Relaxed structures: Pm-3m MgAu(111) on P-421m BaTe3(101)

4 cells of MgAu(111) on 1 of BaTe3(101), with [1-21] along [010]; the film is strained by +0.0% and −0.9% in the plane and +0.5% along its normal. The learned potential PET-MAD placed the film on the substrate, for up to three pairs of terminations. DFT then relaxed up to 6 Å on each side of the interface, with the rest of the substrate held and the rest of the film rigid, and the same atoms of each slab alone.

The interface (28 Au, 12 Ba, 28 Mg and 36 Te atoms), relaxed in r2SCAN+rVV10:
104
Lattice="7.9709 0 0 0 9.1174 0 0 0 50.4" pbc="T T F"
Te 5.621 1.037 6.963
Ba 4.074 7.283 8.143
Te 0.132 6.874 8.441
Te 2.45 4.04 8.499
Te 6.355 4.738 8.928
Te 4.152 1.899 9.159
Ba 7.95 1.724 9.69
Te 1.678 7.636 10.641
Te 5.687 8.207 11.02
Ba 3.984 5.025 11.705
Te 0.013 4.834 12.173
Te 2.385 1.945 12.488
Te 6.37 2.645 12.841
Te 3.985 8.857 13.162
Ba 0 8.596 13.632
Te 1.601 5.444 14.395
Te 5.586 6.114 14.803
Ba 3.985 2.963 15.567
Te 0 2.702 16.036
Te 2.385 8.913 16.358
Te 6.37 0.496 16.71
Te 3.985 6.708 17.032
Ba 0 6.447 17.502
Te 1.601 3.295 18.265
Te 5.586 3.965 18.673
Ba 3.985 0.814 19.436
Te 0 0.553 19.906
Te 2.385 6.764 20.227
Te 6.37 7.465 20.58
Te 3.985 4.559 20.901
Ba 0 4.298 21.371
Te 1.601 1.146 22.134
Te 5.586 1.816 22.543
Ba 3.985 7.782 23.306
Te 0 7.521 23.776
Te 2.385 4.615 24.097
Te 6.275 5.327 24.455
Te 3.99 2.232 24.83
Ba 0.001 2.049 25.253
Te 1.669 8.023 25.924
Te 5.295 8.994 26.324
Te 7.016 5.04 27.089
Ba 3.385 4.995 27.353
Te 1.863 1.919 28.381
Ba 7.601 8.514 28.587
Te 4.505 7.441 29.902
Te 5.446 2.785 30.022
Te 0.724 5.481 29.975
Mg 1.667 2.665 31.012
Mg 5.95 5.26 31.213
Mg 5.677 0.432 31.547
Mg 1.938 7.5 31.476
Au 0.398 0.477 32.41
Au 4.191 2.761 32.499
Au 0.414 5.066 32.7
Au 4.43 7.291 32.732
Mg 6.96 2.754 33.267
Mg 7.122 7.387 33.446
Mg 3.042 0.48 33.472
Mg 3.08 5.04 33.486
Au 1.66 2.737 33.962
Au 5.763 5.048 34.182
Au 5.716 0.504 34.346
Au 1.762 7.312 34.338
Mg 0.4 0.546 35.283
Mg 4.29 2.803 35.27
Mg 0.372 4.993 35.356
Mg 4.393 7.295 35.386
Au 3.012 0.491 36.245
Au 6.928 2.753 36.192
Au 7.022 7.353 36.234
Au 2.982 5.051 36.308
Mg 5.645 0.49 37.173
Mg 1.66 2.769 37.173
Mg 5.645 5.048 37.173
Mg 1.66 7.328 37.173
Au 0.332 0.49 38.117
Au 4.317 2.769 38.117
Au 0.332 5.048 38.117
Au 4.317 7.328 38.117
Mg 2.977 0.492 39.084
Mg 6.963 2.771 39.084
Mg 2.977 5.05 39.084
Mg 6.963 7.33 39.084
Au 5.627 0.492 40.001
Au 1.642 2.771 40.001
Au 5.627 5.051 40.001
Au 1.642 7.33 40.001
Mg 0.306 0.493 40.873
Mg 4.292 2.772 40.873
Mg 0.306 5.052 40.873
Mg 4.292 7.331 40.873
Au 2.953 0.493 41.982
Au 6.938 2.773 41.982
Au 2.953 5.052 41.982
Au 6.938 7.331 41.982
Mg 5.607 0.494 42.877
Mg 1.621 2.773 42.877
Mg 5.607 5.052 42.877
Mg 1.621 7.332 42.877
Au 0.287 0.492 43.489
Au 4.273 2.771 43.489
Au 0.287 5.05 43.489
Au 4.273 7.33 43.489

The slab of P-421m BaTe3(101) alone (12 Ba and 36 Te atoms), relaxed in r2SCAN+rVV10:
48
Lattice="7.9709 0 0 0 9.1174 0 0 0 38.4" pbc="T T F"
Te 5.621 1.037 7.685
Ba 4.074 7.283 8.865
Te 2.45 4.04 9.221
Te 0.132 6.874 9.163
Te 6.355 4.738 9.65
Te 4.152 1.899 9.881
Ba 7.95 1.724 10.412
Te 1.678 7.636 11.363
Te 5.687 8.207 11.742
Ba 3.984 5.025 12.427
Te 0.013 4.834 12.895
Te 2.385 1.945 13.21
Te 6.37 2.645 13.563
Te 3.985 8.857 13.884
Ba 0 8.596 14.354
Te 1.601 5.444 15.117
Te 5.586 6.114 15.525
Ba 3.985 2.963 16.289
Te 0 2.702 16.758
Te 2.385 8.913 17.08
Te 6.37 0.496 17.433
Te 3.985 6.708 17.754
Ba 0 6.447 18.224
Te 1.601 3.295 18.987
Te 5.586 3.965 19.395
Ba 3.985 0.814 20.158
Te 0 0.553 20.628
Te 2.385 6.764 20.949
Te 6.37 7.465 21.302
Te 3.985 4.559 21.623
Ba 0 4.298 22.093
Te 1.601 1.146 22.857
Te 5.586 1.816 23.265
Ba 3.985 7.782 24.028
Te 0 7.521 24.498
Te 2.385 4.615 24.819
Te 6.372 5.329 25.182
Te 3.987 2.421 25.476
Ba 7.969 2.218 25.987
Te 1.663 8.148 26.665
Te 5.621 8.744 27.084
Ba 3.942 5.515 27.974
Te 0.126 5.424 28.468
Te 2.389 2.45 28.797
Te 6.459 3.254 29.152
Te 4.068 0.305 29.274
Ba 0.068 9.084 29.579
Te 1.631 6.174 30.665

The strained slab of Pm-3m MgAu(111) alone (28 Au and 28 Mg atoms), relaxed in r2SCAN+rVV10:
56
Lattice="7.9709 0 0 0 9.1174 0 0 0 25.6" pbc="T T F"
Mg 5.699 0.483 6.872
Mg 1.714 2.762 6.872
Mg 5.699 5.042 6.872
Mg 1.714 7.322 6.872
Au 0.372 0.483 7.711
Au 4.357 2.762 7.71
Au 0.372 5.042 7.711
Au 4.357 7.321 7.711
Mg 3.037 0.483 8.609
Mg 7.022 2.762 8.608
Mg 3.037 5.041 8.608
Mg 7.022 7.321 8.609
Au 5.696 0.482 9.68
Au 1.71 2.761 9.68
Au 5.695 5.041 9.68
Au 1.71 7.32 9.68
Mg 0.365 0.481 10.543
Mg 4.35 2.761 10.543
Mg 0.365 5.04 10.543
Mg 4.35 7.32 10.543
Au 2.996 0.481 11.44
Au 6.981 2.76 11.44
Au 2.995 5.04 11.439
Au 6.981 7.319 11.44
Mg 5.655 0.48 12.436
Mg 1.669 2.76 12.436
Mg 5.655 5.039 12.436
Mg 1.669 7.318 12.436
Au 0.341 0.48 13.38
Au 4.326 2.76 13.38
Au 0.341 5.039 13.38
Au 4.326 7.318 13.38
Mg 2.987 0.482 14.347
Mg 6.972 2.762 14.347
Mg 2.987 5.041 14.347
Mg 6.972 7.321 14.347
Au 5.636 0.483 15.263
Au 1.651 2.762 15.263
Au 5.636 5.041 15.263
Au 1.651 7.321 15.263
Mg 0.316 0.484 16.135
Mg 4.301 2.763 16.135
Mg 0.316 5.042 16.135
Mg 4.301 7.322 16.135
Au 2.962 0.484 17.245
Au 6.947 2.763 17.245
Au 2.962 5.043 17.245
Au 6.947 7.322 17.245
Mg 5.616 0.484 18.139
Mg 1.63 2.764 18.139
Mg 5.616 5.043 18.139
Mg 1.63 7.322 18.139
Au 0.296 0.482 18.751
Au 4.282 2.762 18.751
Au 0.296 5.041 18.751
Au 4.282 7.32 18.751

The interface (28 Au, 12 Ba, 28 Mg and 36 Te atoms), relaxed in r2SCAN+rVV10:
104
Lattice="7.9709 0 0 0 9.1174 0 0 0 50.4" pbc="T T F"
Te 5.621 1.037 7.109
Ba 4.074 7.283 8.289
Te 2.45 4.04 8.645
Te 0.132 6.874 8.586
Te 6.355 4.738 9.073
Te 4.152 1.899 9.304
Ba 7.95 1.724 9.836
Te 1.678 7.636 10.786
Te 5.687 8.207 11.165
Ba 3.984 5.025 11.85
Te 0.013 4.834 12.318
Te 2.385 1.945 12.633
Te 6.37 2.645 12.986
Te 3.985 8.857 13.307
Ba 0 8.596 13.777
Te 1.601 5.444 14.54
Te 5.586 6.114 14.949
Ba 3.985 2.963 15.712
Te 0 2.702 16.182
Te 2.385 8.913 16.503
Te 6.37 0.496 16.856
Te 3.985 6.708 17.177
Ba 0 6.447 17.647
Te 1.601 3.295 18.41
Te 5.586 3.965 18.818
Ba 3.985 0.814 19.582
Te 0 0.553 20.052
Te 2.385 6.764 20.373
Te 6.37 7.465 20.726
Te 3.985 4.559 21.047
Ba 0 4.298 21.517
Te 1.601 1.146 22.28
Te 5.586 1.816 22.688
Ba 3.985 7.782 23.451
Te 0 7.521 23.921
Te 2.385 4.615 24.242
Te 6.401 5.298 24.492
Te 3.981 2.397 24.909
Ba 7.923 2.14 25.394
Te 1.665 8.108 26.123
Te 5.537 8.766 26.503
Ba 4.165 5.45 27.111
Te 2.015 2.824 28.518
Te 7.652 5.287 28.604
Te 3.691 0.531 28.765
Te 6.04 2.982 28.888
Ba 7.947 8.909 28.988
Te 3.967 6.33 30.391
Au 6.926 6.336 31.147
Au 2.561 3.886 31.178
Au 2.592 8.791 31.288
Au 6.601 1.794 31.384
Mg 5.253 4.112 31.906
Mg 5.28 8.572 32.031
Mg 1.275 1.828 32.118
Mg 1.453 6.284 32.052
Au 7.953 8.6 32.594
Au 4.012 1.791 32.971
Au 7.884 4.089 32.973
Au 4.002 6.407 33.392
Mg 2.63 4.029 33.932
Mg 6.735 6.411 33.925
Mg 6.66 1.734 34.028
Mg 2.551 8.688 34.006
Au 5.313 4.089 34.806
Au 1.373 6.325 34.927
Au 5.268 8.609 34.93
Au 1.325 1.824 34.996
Mg 3.992 1.81 35.837
Mg 7.931 4.083 35.843
Mg 7.948 8.613 35.816
Mg 3.98 6.316 35.995
Au 6.617 1.783 36.814
Au 2.631 4.062 36.814
Au 6.617 6.342 36.814
Au 2.631 8.621 36.814
Mg 1.303 1.783 37.758
Mg 5.288 4.062 37.758
Mg 1.303 6.342 37.758
Mg 5.288 8.621 37.758
Au 3.952 1.783 38.716
Au 7.938 4.062 38.716
Au 3.952 6.341 38.716
Au 7.938 8.621 38.716
Mg 6.601 1.784 39.651
Mg 2.615 4.063 39.651
Mg 6.601 6.343 39.651
Mg 2.615 8.622 39.651
Au 1.281 1.784 40.541
Au 5.266 4.063 40.541
Au 1.281 6.342 40.541
Au 5.266 8.621 40.541
Mg 3.933 1.786 41.576
Mg 7.918 4.065 41.576
Mg 3.933 6.345 41.576
Mg 7.918 8.624 41.576
Au 6.582 1.786 42.468
Au 2.597 4.066 42.468
Au 6.582 6.345 42.468
Au 2.597 8.624 42.468
Mg 1.266 1.788 43.344
Mg 5.252 4.068 43.344
Mg 1.266 6.347 43.344
Mg 5.252 8.626 43.344

The strained slab of Pm-3m MgAu(111) alone (28 Au and 28 Mg atoms), relaxed in r2SCAN+rVV10:
56
Lattice="7.9709 0 0 0 9.1174 0 0 0 25.6" pbc="T T F"
Au 6.652 1.766 6.875
Au 2.666 4.045 6.875
Au 6.652 6.324 6.875
Au 2.667 8.603 6.875
Mg 1.321 1.765 7.367
Mg 5.307 4.045 7.367
Mg 1.322 6.324 7.367
Mg 5.308 8.603 7.369
Au 3.963 1.766 8.301
Au 7.949 4.045 8.301
Au 3.963 6.324 8.303
Au 7.949 8.604 8.303
Mg 6.638 1.765 9.471
Mg 2.653 4.044 9.471
Mg 6.639 6.323 9.471
Mg 2.654 8.604 9.471
Au 1.331 1.765 10.33
Au 5.317 4.044 10.33
Au 1.332 6.324 10.33
Au 5.317 8.602 10.33
Mg 3.974 1.764 11.243
Mg 7.959 4.044 11.243
Mg 3.974 6.323 11.243
Mg 7.959 8.602 11.243
Au 6.606 1.764 12.218
Au 2.62 4.043 12.218
Au 6.606 6.322 12.218
Au 2.62 8.602 12.218
Mg 1.292 1.764 13.162
Mg 5.277 4.043 13.162
Mg 1.292 6.322 13.162
Mg 5.277 8.602 13.162
Au 3.942 1.763 14.12
Au 7.927 4.043 14.12
Au 3.942 6.322 14.12
Au 7.927 8.601 14.12
Mg 6.59 1.765 15.055
Mg 2.605 4.044 15.055
Mg 6.59 6.323 15.055
Mg 2.605 8.603 15.055
Au 1.27 1.764 15.945
Au 5.256 4.043 15.945
Au 1.27 6.323 15.945
Au 5.256 8.602 15.945
Mg 3.922 1.766 16.98
Mg 7.907 4.046 16.98
Mg 3.922 6.325 16.98
Mg 7.907 8.605 16.98
Au 6.571 1.767 17.872
Au 2.586 4.046 17.872
Au 6.571 6.326 17.872
Au 2.586 8.605 17.872
Mg 1.255 1.769 18.749
Mg 5.241 4.048 18.749
Mg 1.255 6.328 18.749
Mg 5.241 8.607 18.749
